Relaxed point defects in BiNbO4 (P-1)

Each is one defect in a periodic cell, named by the atoms that it adds and removes. Nearby atoms may have rearranged, and its site needn't be the most stable one. Unless it was free, the lattice is the bulk crystal's, which may come from another functional.

One interstitial C atom (Bi12CNb12O48, charge +3, atomic moments summing to 0.9 μB), loosely relaxed in r2SCAN:
73
Lattice="5.5371 -7.927 0.0906 5.5103 -1.987 -7.718 11.0714 7.1003 0.1116" pbc="T T T"
O 10.173 -6.923 -7.398
O 15.533 0.138 -7.213
O 10.021 0.391 -7.22
C 10.862 -5.899 -7.078
Bi 17.677 -1.175 -6.838
Bi 6.814 -0.708 -6.757
Bi 12.27 -0.862 -6.671
O 14.078 -3.417 -6.637
O 8.493 -3.169 -6.568
O 14.077 4.148 -6.569
O 5.811 -2.575 -6.375
Nb 6.975 -4.279 -6.314
O 16.867 -3.083 -6.225
O 11.369 -2.859 -6.245
Nb 12.462 3.142 -6.149
O 7.864 -6.006 -5.993
Nb 12.686 -4.323 -5.887
O 13.32 1.37 -5.888
O 13.393 -6.191 -5.832
O 10.692 -5.46 -5.838
Nb 15.101 0.687 -5.358
O 16.227 2.202 -5.35
O 10.706 2.451 -5.373
Nb 9.535 0.996 -5.209
O 19.306 -1.427 -5.104
O 8.277 -0.799 -5.14
Nb 9.317 -6.944 -5.036
O 13.768 -1.069 -5.036
O 5.306 -0.228 -5.012
O 10.888 -0.507 -4.854
O 16.397 -0.75 -4.766
Bi 15.159 4.746 -4.717
Bi 9.633 -2.451 -4.648
Bi 15.292 -2.654 -4.48
O 7.472 -3.804 -4.232
O 13.008 3.625 -4.197
O 13.014 -4.002 -4.09
O 14.661 0.924 -3.355
O 9.124 -6.371 -3.319
O 9.178 1.16 -3.342
Bi 12.51 -0.381 -2.924
Bi 7.03 -0.087 -2.835
O 11.286 -2.283 -2.676
Bi 17.932 -0.568 -2.662
O 16.779 -2.588 -2.596
O 5.775 -2.091 -2.574
O 2.769 -1.436 -2.594
Nb 7.067 -3.569 -2.457
O 8.367 -1.801 -2.395
O 13.91 -2.003 -2.319
Nb 12.611 3.863 -2.338
O 5.955 -5.087 -2.223
O 11.368 -5.173 -2.094
Nb 12.595 -3.743 -2.091
O 11.461 2.399 -2.118
O 14.36 3.193 -1.67
O 8.801 3.422 -1.67
Nb 15.134 1.383 -1.602
O 8.664 -4.243 -1.493
Nb 9.653 1.679 -1.399
O 5.303 0.336 -1.328
Nb 9.681 -5.913 -1.214
O 16.314 -0.28 -1.079
O 10.884 0.002 -1.113
Bi 4.182 -1.48 -0.969
O 8.113 0.618 -0.977
O 2.647 0.79 -0.993
Bi 9.941 -1.947 -0.803
O 13.696 0.443 -0.827
Bi 9.885 5.675 -0.772
O 12.204 4.471 -0.316
O 12.163 -3.215 -0.224
O 6.215 -3.3 -0.071

One interstitial N atom (Bi12NNb12O48, charge -3), loosely relaxed in r2SCAN:
73
Lattice="5.5371 -7.927 0.0906 5.5103 -1.987 -7.718 11.0714 7.1003 0.1116" pbc="T T T"
O 9.835 0.376 -7.274
O 10.013 -7.29 -7.249
O 15.56 0.006 -7.227
O 13.797 -2.822 -6.747
Bi 6.689 -0.54 -6.73
O 8.527 -3.176 -6.645
Bi 17.776 -1.169 -6.629
Bi 12.38 -1.011 -6.645
O 19.574 -3.7 -6.543
O 5.8 -2.573 -6.365
Nb 6.966 -4.217 -6.321
O 16.845 -3.146 -6.321
Nb 12.578 -4.596 -6.206
O 11.316 -2.874 -6.249
Nb 12.489 3.003 -6.247
N 14.609 -4.958 -6.122
O 13.659 1.475 -6.124
O 7.831 -6.006 -5.962
O 12.903 -6.535 -5.635
O 10.69 -5.245 -5.446
O 16.312 2.122 -5.359
Nb 9.407 1.099 -5.327
Nb 9.521 -6.669 -5.188
O 11.163 2.089 -5.204
O 8.24 -0.796 -5.143
Nb 15.137 0.656 -5.09
O 19.281 -1.374 -5.006
O 5.254 -0.279 -4.968
Bi 15.058 -3.028 -4.887
O 13.733 -0.963 -4.91
O 10.813 -0.516 -4.905
O 16.472 -0.749 -4.83
Bi 9.706 -2.437 -4.709
Bi 15.109 4.839 -4.73
O 12.948 -3.947 -4.154
O 7.455 -3.795 -4.24
O 13.043 3.658 -4.204
O 9.14 -6.431 -3.357
O 9.101 1.264 -3.447
O 14.713 1.015 -3.299
Bi 7.063 -0.025 -2.983
Bi 6.982 -7.735 -2.871
Bi 12.43 -0.348 -2.869
O 11.269 -2.331 -2.687
O 5.72 -2.111 -2.722
O 16.853 -2.613 -2.573
O 2.836 -1.456 -2.457
Nb 7.112 -3.516 -2.424
O 8.29 -1.718 -2.38
Nb 12.633 3.863 -2.364
Nb 12.587 -3.77 -2.295
O 11.433 2.431 -2.163
O 11.42 -5.249 -2.112
O 5.938 -4.973 -2.108
O 13.757 -1.975 -2.149
O 8.81 3.509 -1.678
O 8.837 -4.174 -1.648
O 14.361 3.197 -1.608
Nb 9.662 -5.997 -1.28
O 10.725 -0.004 -1.289
O 5.224 0.246 -1.316
Nb 9.676 1.674 -1.332
O 16.259 -0.316 -1.219
Nb 15.195 1.404 -1.239
O 7.991 0.845 -1.13
O 8.035 -6.953 -1.006
Bi 4.412 -1.744 -0.907
O 13.566 0.498 -0.938
Bi 9.855 5.625 -0.839
Bi 9.789 -2.045 -0.621
O 6.698 -2.944 -0.301
O 12.183 4.404 -0.284
O 11.984 -3.282 -0.231

One interstitial N atom (Bi12NNb12O48, charge +1), loosely relaxed in r2SCAN:
73
Lattice="5.5371 -7.927 0.0906 5.5103 -1.987 -7.718 11.0714 7.1003 0.1116" pbc="T T T"
O 10 -7.263 -7.268
O 15.481 0.136 -7.231
O 9.937 0.285 -7.246
Bi 12.171 -8.429 -6.677
O 8.547 -3.182 -6.66
Bi 12.227 -0.721 -6.694
Bi 17.717 -0.998 -6.641
O 14.095 4.2 -6.577
N 15.359 -5.229 -6.309
Nb 6.95 -4.167 -6.323
O 11.598 -2.77 -6.308
O 5.801 -2.51 -6.327
Nb 12.47 3.292 -6.305
Nb 12.332 -4.576 -6.165
O 14.413 -4.172 -6.188
O 16.912 -2.984 -6.186
O 7.762 -5.972 -5.953
O 13.273 1.473 -5.875
O 13.065 -6.411 -5.723
O 10.606 -5.185 -5.512
O 16.204 2.206 -5.413
Nb 9.435 -6.7 -5.169
O 13.794 -1.041 -5.181
O 8.222 -0.801 -5.174
Nb 15.005 0.792 -5.165
Nb 9.366 0.953 -5.24
O 10.672 2.63 -5.22
O 19.309 -1.326 -5.083
O 10.827 -0.43 -4.894
O 5.28 -0.19 -4.929
O 16.386 -0.667 -4.792
Bi 9.581 -2.444 -4.673
Bi 15.143 4.899 -4.667
Bi 15.194 -2.606 -4.439
O 12.893 -3.994 -4.156
O 7.499 -3.765 -4.246
O 13 3.674 -4.194
O 9.13 -6.387 -3.36
O 9.074 1.24 -3.377
O 14.653 0.969 -3.317
Bi 6.985 -0.06 -2.876
Bi 6.954 -7.669 -2.822
Bi 12.535 -0.289 -2.829
O 11.261 -2.321 -2.663
O 5.784 -2.091 -2.701
O 16.798 -2.592 -2.603
O 8.418 -1.757 -2.595
O 2.808 -1.446 -2.471
Nb 7.112 -3.554 -2.404
O 13.936 -1.996 -2.427
Nb 12.627 3.85 -2.364
Nb 12.616 -3.813 -2.319
O 5.934 -4.999 -2.152
O 11.437 2.422 -2.122
O 11.468 -5.267 -2.013
O 8.86 -4.175 -1.651
O 8.81 3.45 -1.702
O 14.332 3.171 -1.614
Nb 9.651 -5.984 -1.259
O 10.83 0.036 -1.277
O 5.2 0.237 -1.35
Nb 9.647 1.662 -1.323
O 16.303 -0.311 -1.178
Nb 15.185 1.4 -1.235
O 8.027 -6.936 -0.971
Bi 9.905 -1.962 -0.959
Bi 4.347 -1.736 -0.928
O 13.595 0.404 -0.915
O 8.098 0.569 -0.947
Bi 9.896 5.628 -0.855
O 12.226 -3.081 -0.32
O 6.758 -2.916 -0.303
O 12.127 4.499 -0.3

One interstitial N atom (Bi12NNb12O48, charge +3), loosely relaxed in r2SCAN:
73
Lattice="5.5371 -7.927 0.0906 5.5103 -1.987 -7.718 11.0714 7.1003 0.1116" pbc="T T T"
O 10.007 -7.318 -7.265
O 15.549 0.108 -7.254
O 9.909 0.355 -7.298
Bi 12.221 -8.483 -6.676
O 8.551 -3.228 -6.676
Bi 12.269 -0.834 -6.693
Bi 17.759 -1.07 -6.648
O 19.549 -3.732 -6.531
O 5.791 -2.575 -6.525
Nb 12.426 -4.573 -6.364
O 14.055 -3.626 -6.363
Nb 7.031 -4.243 -6.228
O 11.446 -2.812 -6.247
O 16.858 -3.04 -6.118
O 7.803 -6.033 -6.007
Nb 12.5 3.214 -5.97
O 13.326 1.419 -5.928
O 13.276 -6.294 -5.843
O 10.621 -5.218 -5.611
O 16.233 2.151 -5.469
O 10.673 2.43 -5.434
Nb 9.513 -6.692 -5.187
O 13.844 -1.064 -5.199
Nb 15.04 0.734 -5.155
Nb 9.495 0.98 -5.236
O 8.195 -0.832 -5.149
O 19.286 -1.333 -5.016
O 10.828 -0.492 -4.914
O 5.31 -0.234 -4.932
O 16.394 -0.74 -4.77
Bi 9.671 -2.472 -4.727
Bi 4.03 -2.176 -4.673
Bi 15.227 -2.72 -4.642
O 7.459 -3.803 -4.313
O 13.029 3.618 -4.161
O 12.598 -4.472 -3.841
O 9.139 -6.399 -3.373
N 11.854 -5.409 -3.391
O 9.139 1.176 -3.388
O 14.63 1.005 -3.338
Bi 7.056 -0.201 -3.014
Bi 18.004 -0.673 -2.859
O 5.763 -2.13 -2.798
Bi 12.458 -0.019 -2.784
O 11.224 -2.394 -2.662
O 16.881 -2.637 -2.596
O 2.888 -1.486 -2.607
O 8.407 -1.841 -2.537
Nb 7.12 -3.608 -2.441
O 11.501 -5.162 -2.195
O 5.926 -5.025 -2.204
O 13.86 -1.819 -2.192
O 11.515 2.277 -2.184
Nb 12.587 3.837 -2.185
Nb 12.761 -3.29 -1.848
O 8.817 -4.278 -1.705
O 8.698 3.384 -1.685
O 14.387 3.222 -1.611
O 5.245 0.293 -1.42
Nb 9.61 1.645 -1.31
Nb 9.531 -6.116 -1.244
O 16.3 -0.29 -1.195
O 10.801 -0.049 -1.233
Nb 15.223 1.423 -1.237
Bi 4.366 -1.724 -0.993
O 8.12 0.54 -0.957
O 2.469 0.821 -1.021
Bi 9.824 -1.983 -0.864
O 13.547 0.543 -0.934
O 6.687 -2.918 -0.451
Bi 10.116 5.733 -0.528
O 12.162 4.405 -0.316
O 12.005 -3.151 -0.159

One interstitial N atom (Bi12NNb12O48, charge -2, atomic moments summing to 0.8 μB), loosely relaxed in r2SCAN:
73
Lattice="5.5371 -7.927 0.0906 5.5103 -1.987 -7.718 11.0714 7.1003 0.1116" pbc="T T T"
O 10.028 -7.301 -7.252
O 9.911 0.316 -7.279
O 15.559 0.052 -7.221
O 13.814 -2.865 -6.666
Bi 12.378 -1.016 -6.659
Bi 6.697 -0.56 -6.742
O 8.52 -3.172 -6.647
Bi 17.756 -1.208 -6.623
O 19.556 -3.686 -6.531
O 5.789 -2.575 -6.368
Nb 6.968 -4.223 -6.329
O 11.268 -2.855 -6.333
N 14.511 -5.146 -6.226
Nb 12.557 -4.552 -6.219
O 16.798 -3.179 -6.243
Nb 12.462 3.053 -6.245
O 13.625 1.473 -6.073
O 7.832 -6.006 -5.988
O 12.973 -6.502 -5.687
O 10.703 -5.235 -5.471
Nb 9.463 1.04 -5.277
O 16.335 2.124 -5.32
Nb 9.525 -6.664 -5.2
O 8.273 -0.802 -5.161
O 11.14 2.097 -5.215
Nb 15.116 0.715 -5.096
O 19.283 -1.359 -5.012
O 5.278 -0.254 -4.965
O 13.73 -0.963 -4.895
O 10.852 -0.54 -4.891
O 16.381 -0.814 -4.832
Bi 15.024 -2.792 -4.743
Bi 9.688 -2.464 -4.74
Bi 15.111 4.858 -4.723
O 12.908 -3.909 -4.166
O 7.469 -3.785 -4.239
O 13.052 3.646 -4.192
O 9.139 -6.426 -3.375
O 9.128 1.265 -3.427
O 14.684 1.02 -3.294
Bi 7.018 -0.035 -2.952
Bi 7.003 -7.732 -2.868
Bi 12.45 -0.322 -2.842
O 5.741 -2.097 -2.737
O 16.828 -2.624 -2.589
O 11.243 -2.321 -2.611
O 2.826 -1.464 -2.466
Nb 7.107 -3.531 -2.422
O 8.309 -1.724 -2.388
Nb 12.631 3.86 -2.363
Nb 12.584 -3.777 -2.294
O 13.815 -1.985 -2.252
O 11.438 -5.263 -2.119
O 5.931 -4.98 -2.121
O 11.446 2.409 -2.146
O 8.837 -4.188 -1.651
O 8.796 3.494 -1.684
O 14.348 3.189 -1.584
O 5.244 0.236 -1.362
Nb 9.673 -5.992 -1.276
Nb 9.674 1.694 -1.319
O 16.278 -0.314 -1.217
O 10.742 -0.004 -1.244
Nb 15.195 1.405 -1.233
O 8.019 0.798 -1.104
O 8.05 -6.965 -1.004
Bi 4.425 -1.745 -0.901
O 13.579 0.46 -0.917
Bi 9.863 5.646 -0.847
Bi 9.805 -2.006 -0.745
O 6.656 -2.914 -0.32
O 12.155 4.427 -0.291
O 12.039 -3.262 -0.24

One interstitial N atom (Bi12NNb12O48, atomic moments summing to 0.7 μB), loosely relaxed in r2SCAN:
73
Lattice="5.5371 -7.927 0.0906 5.5103 -1.987 -7.718 11.0714 7.1003 0.1116" pbc="T T T"
O 9.975 -7.297 -7.232
O 15.558 0.138 -7.218
O 9.89 0.285 -7.249
Bi 17.778 -1.076 -6.659
Bi 12.233 -0.779 -6.699
Bi 12.209 -8.441 -6.607
O 14.07 -3.524 -6.625
O 8.556 -3.236 -6.603
O 14.067 4.161 -6.612
Nb 12.439 -4.474 -6.264
Nb 6.946 -4.206 -6.322
O 16.911 -3.076 -6.266
O 11.339 -2.757 -6.347
O 5.841 -2.498 -6.348
Nb 12.491 3.152 -6.301
O 7.793 -5.989 -5.954
O 13.342 1.395 -5.882
O 13.311 -6.213 -5.789
O 10.682 2.431 -5.511
O 10.664 -5.19 -5.395
O 16.23 2.181 -5.404
Nb 9.482 -6.643 -5.151
O 13.828 -1.064 -5.208
O 8.253 -0.801 -5.172
Nb 9.509 0.993 -5.202
O 19.296 -1.346 -5.054
Nb 15.056 0.727 -5.12
O 10.877 -0.458 -4.876
O 5.302 -0.172 -4.897
O 16.401 -0.746 -4.8
Bi 15.131 -2.769 -4.742
Bi 9.636 -2.488 -4.738
Bi 15.109 4.894 -4.665
O 12.956 -3.791 -4.254
O 7.473 -3.792 -4.235
O 13.002 3.583 -4.216
O 9.164 1.171 -3.359
O 9.029 -6.449 -3.334
O 14.681 0.968 -3.305
Bi 7.038 -0.079 -2.887
Bi 17.983 -0.684 -2.821
Bi 12.454 -0.255 -2.772
O 5.678 -2.161 -2.741
O 11.288 -2.246 -2.658
O 16.831 -2.67 -2.604
O 2.838 -1.509 -2.599
N 6.709 2.285 -2.588
Nb 7.058 -3.559 -2.423
Nb 12.73 -3.648 -2.379
O 13.932 -1.987 -2.365
O 8.383 -1.867 -2.384
Nb 12.642 3.791 -2.376
O 11.103 -5.041 -2.235
O 5.901 -5.037 -2.146
O 11.515 2.301 -2.114
O 8.975 3.505 -1.725
O 14.353 3.169 -1.594
O 8.666 -4.325 -1.528
O 5.218 0.301 -1.418
Nb 9.661 1.703 -1.286
Nb 9.45 -6.097 -1.213
O 16.264 -0.334 -1.231
O 10.775 -0.041 -1.217
Nb 15.216 1.371 -1.212
Bi 4.341 -1.735 -0.977
O 2.416 0.76 -0.991
O 13.577 0.407 -0.901
O 8.104 0.649 -0.945
Bi 9.939 5.59 -0.865
Bi 9.914 -2.046 -0.848
O 12.223 -3.294 -0.301
O 6.527 -2.931 -0.323
O 12.176 4.459 -0.309

One interstitial N atom (Bi12NNb12O48, charge +2, atomic moments summing to 0.8 μB), loosely relaxed in r2SCAN:
73
Lattice="5.5371 -7.927 0.0906 5.5103 -1.987 -7.718 11.0714 7.1003 0.1116" pbc="T T T"
O 10.002 -7.353 -7.261
O 9.929 0.35 -7.286
O 15.551 0.115 -7.236
Bi 6.698 -0.573 -6.782
O 8.534 -3.204 -6.656
Bi 17.772 -1.078 -6.656
Bi 12.27 -0.819 -6.689
O 19.544 -3.748 -6.549
O 5.777 -2.57 -6.514
O 14.049 -3.596 -6.36
Nb 12.42 -4.552 -6.312
O 11.427 -2.783 -6.252
Nb 7.018 -4.237 -6.235
O 16.868 -3.046 -6.148
O 7.808 -6.019 -5.999
Nb 12.5 3.202 -6.004
O 13.283 -6.294 -5.863
O 13.336 1.415 -5.912
O 10.576 -5.197 -5.683
O 10.665 2.437 -5.452
O 16.235 2.156 -5.444
Nb 9.529 -6.681 -5.182
O 13.838 -1.064 -5.176
O 8.219 -0.822 -5.165
Nb 9.488 0.987 -5.23
Nb 15.051 0.726 -5.14
O 19.303 -1.332 -5.033
O 10.84 -0.476 -4.898
O 5.319 -0.229 -4.931
O 16.404 -0.75 -4.78
Bi 9.668 -2.464 -4.713
Bi 4.051 -2.174 -4.699
Bi 15.228 -2.723 -4.64
O 7.445 -3.791 -4.296
O 13.012 3.619 -4.178
O 12.544 -4.472 -3.879
O 9.122 -6.387 -3.377
N 11.836 -5.525 -3.395
O 9.142 1.175 -3.38
O 14.659 0.985 -3.326
Bi 7.047 -0.125 -2.988
O 5.727 -2.142 -2.785
Bi 18.043 -0.654 -2.838
Bi 12.451 -0.151 -2.778
O 16.879 -2.63 -2.591
O 11.244 -2.269 -2.638
O 2.891 -1.49 -2.605
O 8.402 -1.826 -2.517
Nb 7.102 -3.577 -2.427
O 13.852 -1.923 -2.253
O 5.932 -5.017 -2.165
O 11.5 2.306 -2.169
Nb 12.595 3.833 -2.201
O 11.463 -5.173 -2.143
Nb 12.708 -3.428 -1.924
O 8.796 -4.253 -1.664
O 8.784 3.427 -1.677
O 14.37 3.193 -1.601
O 5.246 0.284 -1.421
Nb 9.576 -6.059 -1.251
Nb 9.63 1.672 -1.298
O 16.316 -0.305 -1.21
O 10.806 -0.021 -1.207
Nb 15.218 1.4 -1.237
O 8.036 -7.075 -0.952
Bi 4.377 -1.714 -0.985
O 8.109 0.587 -0.963
Bi 9.822 -1.968 -0.86
O 13.571 0.466 -0.928
Bi 10.081 5.706 -0.607
O 6.681 -2.879 -0.417
O 12.161 4.42 -0.317
O 12.02 -3.23 -0.195

One interstitial N atom (Bi24NNb24O96, charge -1), relaxed in r2SCAN:
145
Lattice="0.025 9.3629 7.7623 11.0982 1.1603 7.9202 11.0455 5.3889 -7.6738" pbc="T T T"
O 10.856 7.245 -4.883
Bi 9.59 5.189 -4.761
O 7.484 3.891 -4.272
Bi 12.477 7.414 -2.811
O 11.208 5.214 -2.684
N 11.512 9.742 -2.564
Nb 7.061 4.108 -2.456
O 8.339 5.888 -2.47
O 13.887 5.588 -2.354
O 5.888 2.645 -2.197
O 8.768 3.417 -1.679
Nb 4.136 1.932 -1.355
Nb 9.688 9.324 -1.374
O 10.742 7.555 -1.286
O 16.272 7.326 -1.219
Nb 15.191 9.059 -1.248
O 11.66 10.127 -1.143
O 8.056 8.309 -1.026
Bi 9.865 5.599 -0.881
O 13.581 8.066 -0.924
Bi 15.395 5.342 -0.806
O 6.63 4.715 -0.358
O 12.35 12.402 -0.359
O 12.132 4.456 -0.28
O 4.47 2.374 0.434
O 15.539 9.502 0.536
O 9.807 9.565 0.581
Bi 1.214 1.503 0.981
Bi 6.794 8.826 1.023
O 8.555 6.19 1.146
Bi 17.791 8.303 1.14
Bi 12.219 8.572 1.074
O 14.085 5.907 1.184
O 14.176 13.583 1.235
O 19.637 5.609 1.254
Nb 6.948 5.173 1.434
O 5.875 6.867 1.382
Nb 12.486 4.882 1.512
O 16.939 6.324 1.549
O 11.381 6.579 1.492
Nb 12.547 12.6 1.487
O 11.415 14.286 1.516
O 2.299 3.68 1.748
O 7.846 3.401 1.823
O 13.382 10.803 1.804
O 7.811 11.051 1.84
O 18.904 10.506 1.897
O 10.737 11.793 2.199
O 10.725 4.16 2.349
O 5.178 4.457 2.259
O 16.252 11.556 2.396
O 2.76 1.227 2.521
Nb 4.005 3.002 2.536
Nb 9.553 10.359 2.517
Nb 9.537 2.715 2.603
Nb 15.051 10.103 2.64
O 19.344 8.042 2.691
O 13.79 8.332 2.654
O 8.205 8.565 2.707
Nb 20.591 9.837 2.698
O 5.367 1.568 2.846
O 5.35 9.216 2.817
O 16.397 8.648 2.923
O 10.875 8.897 2.925
Bi 9.623 6.885 3.037
Bi 4.025 7.164 2.962
Bi 15.149 6.628 3.071
Bi 15.181 14.291 3.093
O 1.993 5.939 3.404
O 7.5 5.586 3.529
O 13.041 5.325 3.596
O 18.595 12.689 3.644
O 13.055 12.972 3.57
O 3.585 3.225 4.35
O 9.138 2.942 4.427
O 9.167 10.595 4.375
O 20.119 10.032 4.514
O 14.659 10.331 4.457
Bi 7.066 9.301 4.867
Bi 7.016 1.655 4.955
O 5.753 7.266 5.032
Bi 12.541 9.038 4.983
O 11.294 6.992 5.114
O 2.881 7.879 5.121
Bi 18.09 8.771 5.058
O 16.811 6.694 5.163
O 16.861 14.367 5.171
Nb 7.092 5.82 5.341
Nb 1.552 6.103 5.301
Nb 12.639 5.543 5.421
O 13.905 7.327 5.411
O 8.376 7.588 5.356
Nb 12.634 13.219 5.383
Nb 18.192 12.915 5.46
O 19.461 14.705 5.477
O 5.948 4.337 5.61
O 11.465 4.074 5.673
O 17.016 11.458 5.718
O 11.5 11.711 5.671
O 3.313 5.441 5.99
O 8.787 5.131 6.144
O 14.324 4.847 6.203
O 19.923 12.234 6.227
O 14.334 12.496 6.197
O 5.249 9.596 6.429
O 10.777 1.665 6.536
Nb 9.69 3.392 6.504
O 10.783 9.305 6.51
Nb 9.695 11.039 6.451
O 16.31 9.033 6.569
Nb 15.229 10.764 6.557
O 2.553 10.258 6.725
O 8.091 2.368 6.829
Bi 4.341 7.635 6.789
O 8.099 10.021 6.788
Bi 9.922 7.338 6.933
O 13.628 9.747 6.873
Bi 15.444 7.067 6.982
Bi 20.986 14.464 7.044
O 6.582 6.459 7.434
O 12.161 6.153 7.513
O 17.743 13.508 7.554
O 10.041 3.821 8.299
O 15.599 11.191 8.34
O 10.028 11.466 8.258
Bi 12.285 10.311 8.837
Bi 6.78 10.574 8.799
O 14.11 7.615 8.938
O 8.577 7.872 8.907
Nb 6.953 6.877 9.223
O 11.405 8.323 9.229
O 5.914 8.606 9.245
Nb 12.521 6.612 9.318
Nb 18.048 13.962 9.343
O 13.412 12.494 9.629
O 10.711 5.915 10.125
O 16.264 13.285 10.168
O 13.823 10.038 10.404
O 8.302 10.29 10.371
Nb 15.116 11.802 10.427
O 10.911 10.624 10.666
Bi 9.663 8.582 10.775
O 14.665 12.028 12.245
Bi 12.59 10.75 12.755
O 11.31 8.671 12.892

One interstitial Ni atom (Bi12Nb12NiO48, charge +2), loosely relaxed in r2SCAN:
73
Lattice="5.5371 -7.927 0.0906 5.5103 -1.987 -7.718 11.0714 7.1003 0.1116" pbc="T T T"
Ni 13.788 -6.248 -7.596
O 9.664 0.522 -7.338
O 10.003 -7.293 -7.234
O 15.494 0.124 -7.174
O 8.477 -3.176 -6.661
Bi 12.296 -0.754 -6.703
Bi 6.678 -0.655 -6.727
Bi 17.759 -1.093 -6.601
O 14.038 4.163 -6.591
O 14.076 -3.431 -6.49
O 5.76 -2.58 -6.362
Nb 6.903 -4.265 -6.33
O 11.363 -2.749 -6.338
O 16.876 -3.069 -6.165
Nb 12.437 3.165 -6.247
Nb 12.452 -4.324 -6.083
O 7.811 -6.002 -5.939
O 13.323 1.396 -5.892
O 13.321 -6.23 -5.813
O 10.633 -5.167 -5.446
O 10.689 2.424 -5.38
O 16.23 2.149 -5.345
Nb 9.542 -6.674 -5.227
O 13.749 -1.058 -5.119
O 8.178 -0.794 -5.092
Nb 15.021 0.731 -5.096
Nb 9.533 0.975 -5.11
O 19.291 -1.358 -5.024
O 10.813 -0.479 -4.933
O 5.308 -0.212 -4.944
O 16.346 -0.756 -4.773
Bi 9.53 -2.492 -4.723
Bi 15.08 4.869 -4.683
Bi 15.157 -2.733 -4.604
O 7.481 -3.781 -4.262
O 13.01 3.591 -4.188
O 12.933 -4.049 -4.135
O 9.156 -6.459 -3.34
O 14.618 0.934 -3.27
O 9.073 1.189 -3.312
Bi 7.039 -0.092 -2.862
Bi 17.997 -0.677 -2.768
Bi 12.537 -0.342 -2.765
O 16.816 -2.651 -2.591
O 11.239 -2.364 -2.63
O 5.733 -2.103 -2.65
Nb 7.019 -3.557 -2.471
O 8.364 -1.794 -2.463
O 2.808 -1.524 -2.465
Nb 12.6 3.787 -2.36
Nb 12.548 -3.83 -2.257
O 13.86 -2.044 -2.326
O 5.858 -5.002 -2.188
O 11.393 2.365 -2.119
O 11.441 -5.323 -2.022
O 8.75 -4.28 -1.656
O 14.301 3.129 -1.567
O 8.74 3.418 -1.631
Nb 9.629 -6.19 -1.401
O 16.276 -0.337 -1.197
O 10.791 -0.007 -1.208
O 5.189 0.174 -1.224
Nb 15.185 1.357 -1.211
Nb 9.648 1.685 -1.241
O 8.009 -7.088 -0.988
Bi 4.259 -1.828 -0.877
O 13.577 0.373 -0.871
O 8.077 0.595 -0.911
Bi 9.879 -1.936 -0.839
Bi 9.86 5.616 -0.85
O 12.135 4.394 -0.287
O 12.083 -3.209 -0.241
O 6.859 -3.1 -0.226

One interstitial Ni atom (Bi12Nb12NiO48, charge +4), loosely relaxed in r2SCAN:
73
Lattice="5.5371 -7.927 0.0906 5.5103 -1.987 -7.718 11.0714 7.1003 0.1116" pbc="T T T"
O 10.212 0.122 -7.264
O 9.944 -7.138 -7.247
Ni 9.505 -1.591 -7.215
O 15.478 0.041 -7.16
O 8.558 -3.207 -6.939
Bi 12.067 -8.425 -6.833
Bi 17.741 -1.114 -6.622
Bi 12.409 -0.755 -6.621
O 19.554 -3.685 -6.512
O 13.888 -3.299 -6.472
Nb 6.959 -4.178 -6.365
O 5.849 -2.5 -6.364
O 11.048 -2.517 -6.328
Nb 12.469 3.189 -6.266
Nb 12.461 -4.548 -6.212
O 16.802 -3.078 -6.234
O 13.363 -6.216 -5.897
O 7.807 -5.943 -5.934
O 13.407 1.456 -5.863
O 8.543 -0.966 -5.685
O 10.674 2.367 -5.503
O 10.644 -5.09 -5.397
O 16.276 2.195 -5.422
Nb 9.533 -6.623 -5.332
Nb 9.554 0.941 -5.189
Nb 15.1 0.772 -5.106
O 10.785 -8.101 -4.882
O 19.23 -1.293 -4.934
O 13.821 -0.989 -4.914
O 16.451 -0.732 -4.75
O 10.907 -0.434 -4.658
Bi 15.124 4.938 -4.653
Bi 15.103 -2.736 -4.599
Bi 9.817 -2.492 -4.384
O 7.539 -3.778 -4.272
O 12.906 3.619 -4.219
O 12.837 -3.955 -4.114
O 8.961 1.109 -3.396
O 9.157 -6.442 -3.312
O 14.764 0.979 -3.25
Bi 18.057 -0.743 -2.935
O 5.729 -2.126 -2.803
Bi 12.512 -0.328 -2.785
Bi 7.006 -0.026 -2.734
O 16.789 -2.584 -2.599
O 11.234 -2.318 -2.566
Nb 7.085 -3.515 -2.481
O 8.385 -1.721 -2.483
O 2.817 -1.569 -2.549
Nb 12.527 3.807 -2.398
Nb 12.69 -3.752 -2.252
O 13.87 -2.054 -2.273
O 11.348 2.337 -2.181
O 5.927 -4.919 -2.06
O 11.547 -5.376 -2.011
Nb 9.734 -5.852 -1.593
O 8.848 -4.177 -1.613
O 14.205 3.077 -1.634
O 8.8 3.412 -1.644
Nb 15.166 1.346 -1.28
Nb 9.67 1.663 -1.26
O 10.775 -0.017 -1.201
O 4.971 0.09 -1.11
Bi 4.328 -2.123 -1.021
O 16.379 -0.251 -1.033
O 8.035 0.633 -0.935
O 13.637 0.354 -0.849
Bi 9.928 5.689 -0.766
Bi 9.868 -1.93 -0.713
O 2.735 1.025 -0.684
O 6.67 -2.83 -0.318
O 12.066 4.4 -0.293
O 12.066 -3.221 -0.249
